Relaxed structures from a DFT study of these cases:
- MoO2Cl2 adsorbed on a full inhibitor layer of butylphosphonic acid (bound by BuPO3H2 + OH* → PC4H10O3* + H2O; 3.4 per nm²) on amorphous TiO2 with 4.1 OH per nm²
- the reaction [C4H9O3P]H* + MoO2Cl2 → [C4H9O3P]MoO2Cl* + HCl at a full inhibitor layer of butylphosphonic acid (bound by BuPO3H2 + OH* → PC4H10O3* + H2O; 3.4 per nm²) on amorphous TiO2 with 4.1 OH per nm²
- the reaction O-H* + MoO2Cl2 → O-MoO2Cl* + HCl at a full inhibitor layer of butylphosphonic acid (bound by BuPO3H2 + OH* → PC4H10O3* + H2O; 3.4 per nm²) on amorphous TiO2 with 4.1 OH per nm²
- MoO2Cl2 adsorbed on a full inhibitor layer of butylphosphonic acid (bound by BuPO3H2 + OH* → PC4H10O3* + H2O; 3.4 per nm²), less one molecule per cell, on amorphous TiO2 with 4.1 OH per nm²
- the reaction O-H* + MoO2Cl2 → O-MoO2Cl* + HCl at a full inhibitor layer of butylphosphonic acid (bound by BuPO3H2 + OH* → PC4H10O3* + H2O; 3.4 per nm²), less one molecule per cell, on amorphous TiO2 with 4.1 OH per nm²

They can include metastable forms and reference structures, such as a clean host or a free molecule. Learned potentials proposed many of the starting structures, and made any amorphous part.

A slab (C16ClH41MoO85P4Ti36), relaxed in r2SCAN+rVV10 with the first 47 atoms held:
184
Lattice="13 0 0 -6.5 11.2583 0 0 0 30" pbc="T T F"
O 7.145 3.862 6
O -3.152 5.491 6.403
O 4.19 3.112 6.476
O 3.922 0.177 6.751
Ti 8.773 4.061 6.781
O -2.293 8.465 6.923
O 9.6 2.466 7.042
Ti 5.65 3.967 7.069
Ti -2.344 6.75 7.475
Ti 3.905 1.723 7.724
O 5.365 5.664 7.66
Ti -2.189 10.043 7.885
O -0.652 6.258 7.987
Ti 9.406 1.253 8.396
O 8.118 4.448 8.43
O 4.618 8.38 8.356
O 4.009 11.092 8.418
O 5.609 2.754 8.466
O 7.615 0.843 8.588
O 2.293 1.978 8.579
O -0.467 9.516 8.633
O -3.709 9.711 8.83
Ti 5.281 6.845 9.042
O 4.681 0.531 9.054
O -3.212 6.684 9.059
O 7.301 7.459 9.077
O 1.489 4.777 9.332
O 6.505 10.214 9.357
Ti 4.756 9.804 9.48
Ti 6.247 1.338 9.596
Ti 8.244 5.801 9.605
Ti 0.101 5.889 9.558
Ti -5.105 9.102 9.731
O 9.809 2.031 9.945
O 3.756 6.204 9.909
Ti 1.299 1.832 10.098
Ti 0.307 9.35 10.187
O 2.165 9.78 10.227
O -0.526 1.768 10.281
O 6.402 5.481 10.282
O 0.693 7.411 10.531
Ti 2.87 4.807 10.566
O -1.097 5.112 10.661
O 4.293 3.589 10.766
O 5.373 8.192 10.752
O -0.17 11.157 10.923
O 1.778 0.325 10.963
O 6.783 2.579 11.05
O 8.889 5.005 11.14
Ti 10.998 1.416 11.2
O 1.815 3.094 11.325
O -1.357 8.972 11.348
O 4.379 10.722 11.257
Ti 5.816 4.264 11.427
O -4.451 8.81 11.435
Ti -2.458 4.925 11.817
Ti 2.673 10.094 11.9
O 2.031 5.534 12.118
O 8.779 0.643 12.18
O 10.701 3.037 12.155
Ti 1.525 7.31 12.292
Ti -2.896 8.585 12.274
O 4.797 5.648 12.384
Ti 5.118 7.591 12.421
O 3.148 8.168 12.409
O 0.953 9.307 12.419
O -2.545 6.767 12.455
Ti 7.411 1.748 12.622
Ti 2.195 0.109 12.75
Ti -0.717 10.338 12.77
O -2.688 10.513 12.827
O 6.845 7.191 12.986
O 12.016 1.185 13.091
Ti 1.969 3.433 13.192
O 6.408 3.909 13.3
O 6.178 0.757 13.423
O 2.3 1.683 13.558
O 5.415 9.167 13.557
Ti -1.354 3.041 13.842
O -2.136 4.801 13.752
O 0.411 6.85 13.767
O -5.512 10.46 13.761
O 0.371 3.752 13.868
H 0.32 5.893 13.938
O -3.791 8.225 14.019
O 8.38 2.467 14.072
Ti 7.341 8.538 14.068
O 3.346 4.092 14.217
Ti 4.885 4.962 14.2
O -0.896 9.223 14.232
Ti 5.402 10.954 14.162
Ti -3.009 6.442 14.332
O 3.571 11.045 14.5
O 4.588 6.723 14.653
O 8.506 5.491 14.942
Ti 7.531 4.015 14.968
O 10.877 2.435 15.272
O 1.573 8.671 15.348
Ti 9.252 1.361 15.419
Ti -0.212 8.018 15.424
O -1.842 7.011 15.473
O 5.966 4.507 15.692
O 7.963 0.223 15.825
O 6.827 8.116 15.752
O 12.41 0.072 15.923
Ti 5.132 7.596 16.155
Ti 2.501 9.921 16.155
O 4.16 9.037 16.307
O 8.347 2.976 16.516
O 0.43 6.226 16.479
O 0.145 3.765 16.754
H -2.509 5.044 16.782
H 1.938 6.196 16.803
O 2.952 6.179 16.92
O 10.185 0.507 17.042
H -0.294 2.852 17.204
O -0.399 8.782 17.161
P 11.736 0.502 17.283
P -0.191 5.123 17.357
H 8.64 6.437 17.542
H 2.406 3.361 17.737
C -1.947 5.228 17.699
O -0.758 1.813 17.803
H 4.83 4.026 17.805
H -2.011 7.377 17.84
H 1.901 0.846 17.927
O 5.103 6.714 17.857
O 1.828 9.684 17.916
H 4.229 1.674 18.143
H 5.457 9.529 18.092
P 3.775 6.021 18.239
H -4.004 8.796 18.249
Mo 7.883 2.825 18.322
H -2.108 4.356 18.346
C -2.386 6.52 18.396
P 0.519 9.003 18.397
O 6.742 1.599 18.481
C 9.101 6.649 18.514
C 5.639 10.517 18.508
C 4.136 4.322 18.598
C 2.972 3.337 18.672
H 6.717 10.61 18.673
O 7.112 4.244 18.786
O 0.481 5.225 18.775
C 2.378 0.889 18.909
C 3.492 1.924 18.913
H -0.749 10.926 18.936
C -4.324 8.038 18.97
H 0.528 6.185 19.052
O 0.876 7.729 19.145
H 7.591 8.104 19.067
H -3.738 11.151 19.144
H 8.714 5.901 19.209
H 2.223 7.235 19.306
H -1.934 6.564 19.393
O 3.114 6.706 19.444
H 2.275 3.622 19.462
H 4.716 4.33 19.526
C -0.369 10.077 19.506
H 1.602 1.138 19.637
H 3.795 10.634 19.612
Cl 9.532 2.461 19.823
C 4.87 10.675 19.818
H 4.031 1.895 19.867
H -3.887 8.288 19.941
H -1.23 9.497 19.858
H 11.573 0.4 20.252
H 1.394 11.039 20.285
H 5.078 8.604 20.351
C 0.501 10.538 20.675
C 5.233 9.583 20.818
H 5.932 1.099 21.05
H 6.302 9.649 21.053
H 0.854 9.664 21.234
C 6.271 0.226 21.618
H 3.343 9.567 21.869
H -1.132 10.995 22
C 4.407 9.679 22.092
H 8.048 1.179 22.408
H 4.542 10.649 22.578
C 7.154 0.67 22.776
H 4.68 8.903 22.809
H 6.629 1.355 23.443
H 0.984 11.071 23.368

A slab (C16Cl2H42MoO85P4Ti36), relaxed in r2SCAN+rVV10 with the first 47 atoms held:
186
Lattice="13 0 0 -6.5 11.2583 0 0 0 30" pbc="T T F"
O 7.145 3.862 6
O -3.152 5.491 6.403
O 4.19 3.112 6.476
O 3.922 0.177 6.751
Ti 8.773 4.061 6.781
O -2.293 8.465 6.923
O 9.6 2.466 7.042
Ti 5.65 3.967 7.069
Ti -2.344 6.75 7.475
Ti 3.905 1.723 7.724
O 5.365 5.664 7.66
Ti -2.189 10.043 7.885
O -0.652 6.258 7.987
Ti 9.406 1.253 8.396
O 8.118 4.448 8.43
O 4.618 8.38 8.356
O 4.009 11.092 8.418
O 5.609 2.754 8.466
O 7.615 0.843 8.588
O 2.293 1.978 8.579
O -0.467 9.516 8.633
O -3.709 9.711 8.83
Ti 5.281 6.845 9.042
O 4.681 0.531 9.054
O -3.212 6.684 9.059
O 7.301 7.459 9.077
O 1.489 4.777 9.332
O 6.505 10.214 9.357
Ti 4.756 9.804 9.48
Ti 6.247 1.338 9.596
Ti 8.244 5.801 9.605
Ti 0.101 5.889 9.558
Ti -5.105 9.102 9.731
O 9.809 2.031 9.945
O 3.756 6.204 9.909
Ti 1.299 1.832 10.098
Ti 0.307 9.35 10.187
O 2.165 9.78 10.227
O -0.526 1.768 10.281
O 6.402 5.481 10.282
O 0.693 7.411 10.531
Ti 2.87 4.807 10.566
O -1.097 5.112 10.661
O 4.293 3.589 10.766
O 5.373 8.192 10.752
O -0.17 11.157 10.923
O 1.778 0.325 10.963
O 6.778 2.566 11.084
O 8.878 5.016 11.146
Ti 10.988 1.416 11.198
O 1.811 3.092 11.331
O -1.37 8.978 11.329
O 4.387 10.719 11.265
Ti 5.813 4.253 11.434
O -4.463 8.804 11.445
Ti -2.463 4.955 11.81
Ti 2.678 10.115 11.942
O 10.683 3.061 12.133
O 1.997 5.527 12.11
O 8.797 0.701 12.16
O 4.716 5.615 12.349
Ti 1.523 7.307 12.277
Ti -2.899 8.59 12.28
O -2.527 6.783 12.449
Ti 5.088 7.543 12.379
O 3.144 8.157 12.359
O 0.949 9.318 12.404
Ti 2.155 0.063 12.747
Ti 7.446 1.778 12.666
Ti -0.726 10.328 12.728
O -2.691 10.531 12.823
O 6.823 7.04 12.964
O 11.922 1.193 13.098
Ti 1.906 3.396 13.198
O 6.303 3.891 13.334
O 6.292 0.684 13.51
O 5.476 9.029 13.492
O 2.191 1.646 13.555
O -2.123 4.82 13.732
O 0.369 6.838 13.726
O -5.56 10.383 13.7
Ti -1.417 3.031 13.814
O 0.3 3.707 13.907
H 0.294 5.884 13.913
O -3.781 8.217 14.015
Ti 7.316 8.406 14.011
Ti 5.344 10.855 14.04
O 8.323 2.556 14.129
O 3.289 4.014 14.225
Ti 4.789 4.966 14.153
O -0.929 9.183 14.17
O 3.54 10.631 14.164
Ti -2.97 6.46 14.347
O 4.343 6.717 14.603
O 8.544 5.551 14.934
Ti 7.462 4.147 15.035
H 7.2 0.298 15.07
O 1.586 8.741 15.143
O 10.725 2.583 15.292
Ti -0.194 8.002 15.371
O -1.805 7.005 15.524
O 7.944 0.297 15.704
H 3.202 1.927 15.738
O 5.902 4.828 15.664
O 6.795 7.926 15.68
O 12.32 0.045 15.778
Ti 9.089 1.885 15.784
Ti 2.672 9.903 15.825
Ti 5.09 7.455 16.08
O 4.227 8.977 16.229
H 3.608 0.358 16.44
O 0.573 6.353 16.412
O 8.146 3.186 16.528
C 3.325 1.388 16.676
O 10.147 0.582 16.874
O 0.742 3.904 16.942
H -2.062 4.846 16.865
H 5.34 2.069 17.036
H 3.799 4.067 17.014
O -0.364 8.943 17.04
P 11.714 0.604 17.125
H 0.158 3.072 17.141
H -5.095 10.259 17.138
H 2.35 1.362 17.171
P 0.185 5.274 17.395
O -0.721 1.935 17.488
C 4.369 2.064 17.549
O 4.72 6.613 17.729
O 2.004 9.6 17.657
C -1.541 5.074 17.8
H 8.808 5.915 17.756
C 4.008 3.493 17.921
H 6.051 0.186 18.023
H -2.059 7.162 17.984
H 7.488 8.841 18.075
H -3.026 9.296 18.089
H 6.083 4.101 18.173
P 0.587 9.395 18.169
H 5.112 9.746 18.242
C -5.125 9.863 18.159
H -1.57 4.155 18.394
H 4.513 1.5 18.477
H 3.085 3.487 18.508
C -2.21 6.235 18.54
C 5.488 10.737 18.49
C 5.135 4.153 18.72
C 9.292 5.997 18.737
C -3.72 9.828 18.744
H 8.284 0.807 18.794
O 0.81 5.66 18.815
H 1.787 5.609 18.936
H -3.336 10.842 18.882
C -0.022 10.909 18.873
C -6.075 10.692 19.014
H 0.809 0.455 19.115
H 9.227 3.839 19.059
P 4.805 5.866 19.06
H 0.651 7.405 19.11
H 8.865 6.88 19.221
O 0.548 8.355 19.341
H 4.817 11.127 19.265
C 7.548 0.517 19.549
H -1.734 6.362 19.517
H -0.849 10.661 19.543
C 8.976 4.767 19.58
H 5.282 3.655 19.684
O 3.327 5.914 19.664
H -3.714 9.335 19.72
H 7.915 4.733 19.828
H 7.06 1.44 19.883
O 5.777 6.467 20.041
H 6.898 10.271 20.023
H 2.321 10.245 20.381
H 9.529 4.791 20.523
H 3.361 6.099 20.643
O 4.717 8.867 20.738
C 1.768 11.123 20.728
H 9.022 0.57 21.092
H 0.136 9.957 21.576
Mo 5.333 7.702 21.78
Cl 7.634 7.459 21.942
C 0.844 10.733 21.874
O 4.115 6.53 22.072
H 6.772 0.336 22.23
H 1.415 10.343 22.717
Cl 5.267 8.823 23.761

A slab (C16H42O83P4Ti36), relaxed in r2SCAN+rVV10 with the first 47 atoms held:
181
Lattice="13 0 0 -6.5 11.2583 0 0 0 30" pbc="T T F"
O 7.145 3.862 6
O -3.152 5.491 6.403
O 4.19 3.112 6.476
O 3.922 0.177 6.751
Ti 8.773 4.061 6.781
O -2.293 8.465 6.923
O 9.6 2.466 7.042
Ti 5.65 3.967 7.07
Ti -2.344 6.75 7.475
Ti 3.905 1.723 7.724
O 5.365 5.664 7.66
Ti -2.189 10.043 7.885
O -0.652 6.258 7.987
Ti 9.406 1.253 8.396
O 8.118 4.448 8.43
O 4.618 8.38 8.356
O 4.009 11.092 8.418
O 5.609 2.754 8.466
O 7.615 0.843 8.588
O 2.293 1.978 8.579
O -0.467 9.516 8.633
O -3.709 9.711 8.83
Ti 5.281 6.845 9.042
O 4.681 0.531 9.054
O -3.212 6.684 9.059
O 7.301 7.459 9.077
O 1.489 4.777 9.332
O 6.505 10.214 9.357
Ti 4.756 9.804 9.48
Ti 6.247 1.338 9.596
Ti 8.244 5.801 9.605
Ti 0.101 5.889 9.558
Ti -5.105 9.102 9.731
O 9.809 2.031 9.945
O 3.756 6.204 9.909
Ti 1.299 1.832 10.098
Ti 0.307 9.35 10.187
O 2.165 9.78 10.227
O -0.526 1.768 10.281
O 6.402 5.481 10.282
O 0.693 7.411 10.531
Ti 2.87 4.807 10.566
O -1.097 5.112 10.661
O 4.293 3.589 10.766
O 5.373 8.192 10.752
O -0.17 11.157 10.923
O 1.778 0.325 10.963
O 6.778 2.571 11.078
O 8.879 5.009 11.143
Ti 10.987 1.415 11.196
O 1.818 3.083 11.338
O -1.361 8.973 11.336
O 4.39 10.718 11.265
Ti 5.809 4.257 11.439
O -4.474 8.804 11.444
Ti -2.464 4.947 11.807
Ti 2.678 10.119 11.944
O 8.793 0.704 12.145
O 10.684 3.058 12.136
O 1.995 5.529 12.106
Ti 1.522 7.304 12.278
Ti -2.904 8.589 12.265
O 4.712 5.611 12.364
O -2.535 6.78 12.436
Ti 5.086 7.536 12.376
O 3.142 8.148 12.364
O 0.954 9.317 12.41
Ti 2.161 0.066 12.745
Ti 7.443 1.781 12.656
Ti -0.722 10.319 12.739
O -2.692 10.521 12.819
O 6.818 7.042 12.966
O 11.922 1.191 13.094
Ti 1.917 3.375 13.209
O 6.305 3.883 13.334
O 6.286 0.69 13.5
O 5.466 9.027 13.489
O 2.215 1.632 13.585
O -2.13 4.819 13.738
O 0.365 6.825 13.734
O -5.578 10.397 13.679
Ti -1.418 3.034 13.819
O 0.301 3.698 13.887
H 0.288 5.869 13.908
O -3.788 8.229 13.99
Ti 7.313 8.423 13.996
Ti 5.343 10.854 14.023
O 8.337 2.553 14.116
O 3.524 10.625 14.124
O 3.279 4.019 14.241
Ti 4.788 4.956 14.174
O -0.907 9.194 14.192
Ti -3.002 6.464 14.323
O 4.367 6.697 14.649
O 8.514 5.555 14.905
H 7.185 0.32 15.02
Ti 7.46 4.129 15.035
O 1.569 8.711 15.177
O 10.75 2.551 15.303
Ti -0.205 7.962 15.375
O -1.861 7.053 15.496
O 7.928 0.302 15.656
O 5.899 4.769 15.678
O 6.826 7.993 15.684
O 12.31 0.045 15.769
Ti 9.092 1.871 15.765
Ti 2.664 9.917 15.774
Ti 5.125 7.495 16.097
O 4.199 8.991 16.193
O 0.426 6.286 16.427
O 8.175 3.172 16.521
H -2.339 4.921 16.677
O 10.115 0.518 16.851
O 0.45 3.827 16.893
P 11.671 0.521 17.128
O -0.35 8.851 17.101
H -0.091 2.971 17.166
H 2.393 2.203 17.344
H 2.94 4.789 17.413
P -0.073 5.197 17.356
H 8.676 6.243 17.351
H 4.547 4.091 17.489
O -0.805 1.832 17.607
C -1.842 5.085 17.634
O 2.001 9.72 17.644
H 4.032 1.758 17.769
O 4.922 6.779 17.796
H -2.105 7.212 17.939
H 5.811 0 18.139
C 3.715 4.447 18.107
H 5.153 9.589 18.097
C 3.056 2.024 18.195
H -1.968 4.157 18.205
P 0.627 9.358 18.163
C -2.444 6.275 18.388
C 9.03 6.257 18.387
C 5.518 10.567 18.399
H 6.609 10.519 18.459
H -4.028 11.207 18.455
H -4.261 8.391 18.598
H 8.666 5.335 18.85
O 0.543 5.433 18.798
H 8.144 0.671 18.927
P 4.423 5.857 18.949
C 2.524 0.873 19.035
C 3.208 3.315 18.995
C -0.156 10.753 18.951
H 6.198 2.22 19.082
H 0.497 6.369 19.063
H 7.351 7.418 19.117
C 8.44 7.465 19.1
H 1.793 7.888 19.255
O 0.862 8.213 19.254
H 1.519 1.096 19.402
H 2.248 3.592 19.439
H -2.079 6.265 19.422
C 7.318 0.47 19.617
O 3.191 6.738 19.587
H -0.917 10.384 19.645
H 3.814 11.014 19.625
C 4.9 10.957 19.746
H 3.912 3.154 19.819
H 3.161 0.688 19.904
H 8.452 2.97 19.893
H 11.742 0.697 20.037
C 6.647 1.788 19.984
O 5.391 5.545 20.01
H -4.219 7.52 20.138
H -5.622 9.786 20.446
H 7.761 0.012 20.508
H 3.321 6.728 20.545
H 4.993 8.941 20.497
C 7.625 2.787 20.585
H 5.82 1.602 20.68
H 7.134 3.741 20.781
C 5.242 9.951 20.845
C 6.702 9.994 21.277
H 8.049 2.41 21.519
H 4.604 10.151 21.712
H -6.041 10.98 21.674
H 6.904 9.254 22.053

A slab (C16ClH41MoO85P4Ti36), relaxed in r2SCAN+rVV10 with the first 47 atoms held:
184
Lattice="13 0 0 -6.5 11.2583 0 0 0 30" pbc="T T F"
O 7.145 3.862 6
O -3.152 5.491 6.403
O 4.19 3.112 6.476
O 3.922 0.177 6.751
Ti 8.773 4.061 6.781
O -2.293 8.465 6.923
O 9.6 2.466 7.042
Ti 5.65 3.967 7.07
Ti -2.344 6.75 7.475
Ti 3.905 1.723 7.724
O 5.365 5.664 7.66
Ti -2.189 10.043 7.885
O -0.652 6.258 7.987
Ti 9.406 1.253 8.396
O 8.118 4.448 8.43
O 4.618 8.38 8.356
O 4.009 11.092 8.418
O 5.609 2.754 8.466
O 7.615 0.843 8.588
O 2.293 1.978 8.579
O -0.467 9.516 8.633
O -3.709 9.711 8.83
Ti 5.281 6.845 9.042
O 4.681 0.531 9.054
O -3.212 6.684 9.059
O 7.301 7.459 9.077
O 1.489 4.777 9.332
O 6.505 10.214 9.357
Ti 4.756 9.804 9.48
Ti 6.247 1.338 9.596
Ti 8.244 5.801 9.605
Ti 0.101 5.889 9.558
Ti -5.105 9.102 9.731
O 9.809 2.031 9.945
O 3.756 6.204 9.909
Ti 1.299 1.832 10.098
Ti 0.307 9.35 10.187
O 2.165 9.78 10.227
O -0.526 1.768 10.281
O 6.402 5.481 10.282
O 0.693 7.411 10.531
Ti 2.87 4.807 10.566
O -1.097 5.112 10.661
O 4.293 3.589 10.766
O 5.373 8.192 10.752
O -0.17 11.157 10.923
O 1.778 0.325 10.963
O 6.781 2.57 11.078
O 8.879 5.012 11.144
Ti 10.988 1.415 11.197
O 1.82 3.084 11.335
O -1.356 8.973 11.339
O 4.391 10.716 11.269
Ti 5.812 4.254 11.437
O -4.472 8.8 11.442
Ti -2.464 4.95 11.809
Ti 2.676 10.117 11.942
O 10.681 3.061 12.132
O 1.997 5.528 12.107
O 8.797 0.702 12.152
Ti 1.522 7.305 12.279
Ti -2.9 8.589 12.262
O 4.72 5.609 12.364
O -2.531 6.78 12.44
Ti 5.088 7.534 12.376
O 3.143 8.149 12.365
O 0.957 9.315 12.415
Ti 2.168 0.073 12.743
Ti 7.446 1.782 12.659
Ti -0.719 10.315 12.75
O -2.688 10.52 12.817
O 6.825 7.053 12.956
O 11.913 1.194 13.09
Ti 1.914 3.383 13.204
O 6.31 3.879 13.33
O 6.291 0.691 13.503
O 5.461 9.025 13.498
O 2.216 1.64 13.581
O -2.144 4.816 13.743
O 0.373 6.837 13.743
O -5.576 10.401 13.664
Ti -1.421 3.032 13.815
O 0.294 3.704 13.868
H 0.3 5.881 13.921
O -3.781 8.234 13.988
Ti 7.324 8.438 13.978
Ti 5.327 10.855 14.023
O 8.341 2.552 14.122
O 3.276 4.029 14.239
Ti 4.795 4.946 14.174
O -0.899 9.202 14.206
O 3.523 10.629 14.157
Ti -3.004 6.464 14.326
O 4.385 6.698 14.639
O 8.502 5.563 14.908
H 7.188 0.322 15.029
Ti 7.465 4.123 15.038
O 1.568 8.718 15.213
O 10.756 2.543 15.304
Ti -0.207 7.966 15.401
O -1.869 7.057 15.503
O 7.929 0.311 15.667
O 5.89 4.732 15.682
O 6.844 8.021 15.676
O 12.315 0.047 15.762
Ti 9.101 1.87 15.773
Ti 2.647 9.926 15.828
Ti 5.145 7.523 16.063
O 4.191 8.988 16.225
O 0.424 6.27 16.415
O 8.192 3.18 16.524
H -2.337 4.901 16.64
O 0.456 3.802 16.828
O 10.125 0.513 16.866
P 11.684 0.52 17.125
H -0.077 2.947 17.122
O -0.343 8.836 17.123
P -0.068 5.161 17.327
H 8.683 6.266 17.355
H 2.825 4.771 17.465
O -0.798 1.835 17.602
H 4.429 4.088 17.64
C -1.837 5.036 17.599
O 1.978 9.747 17.686
O 4.998 6.737 17.755
H -2.098 7.153 17.984
H -1.959 4.09 18.141
H 5.315 9.57 18.054
C 3.589 4.51 18.203
P 0.648 9.252 18.223
C -2.438 6.198 18.396
C 9.036 6.177 18.387
C 5.578 10.571 18.387
H -0.632 11.181 18.408
H 6.668 10.623 18.481
H 8.68 5.205 18.748
H 4.453 1.95 18.805
H 2.201 2.984 18.791
O 0.542 5.364 18.769
P 4.161 6.066 18.862
H -4.207 8.275 18.86
H 0.557 6.307 19.031
C 3.047 3.512 19.238
H 7.351 7.312 19.163
C 8.442 7.304 19.221
O 0.915 8.033 19.178
C -0.164 10.538 19.161
H 1.889 7.697 19.258
H -2.075 6.147 19.428
H 8.039 0.564 19.462
O 3.14 6.938 19.497
H 3.808 10.81 19.566
C 4.088 2.49 19.687
H -0.975 10.067 19.727
C 4.889 10.871 19.72
H 11.616 0.637 20.032
O 5.268 5.683 19.952
C 7.253 0.102 20.07
H 4.966 2.997 20.106
H 2.638 4.039 20.105
H 2.669 0.971 20.29
H 8.729 7.222 20.274
H -5.547 9.828 20.426
H 6.66 0.926 20.481
H 5.117 8.868 20.473
C 3.522 1.512 20.706
H 2.069 9.823 20.827
C 5.308 9.891 20.817
H 4.265 0.776 21.018
C 6.762 10.041 21.245
C 1.382 10.579 21.219
Cl 7.805 4.082 21.531
H 3.179 2.037 21.6
H -6.039 11.058 21.592
H 9.409 0.793 21.669
Mo 5.941 5.353 21.664
H 4.661 10.044 21.685
H 0.6 10.028 21.753
H 7.002 9.352 22.056
C 8.622 0.236 22.184
O 6.294 6.794 22.449
H 7.941 0.965 22.631
O 4.795 4.561 22.599
H 2.586 10.93 22.994
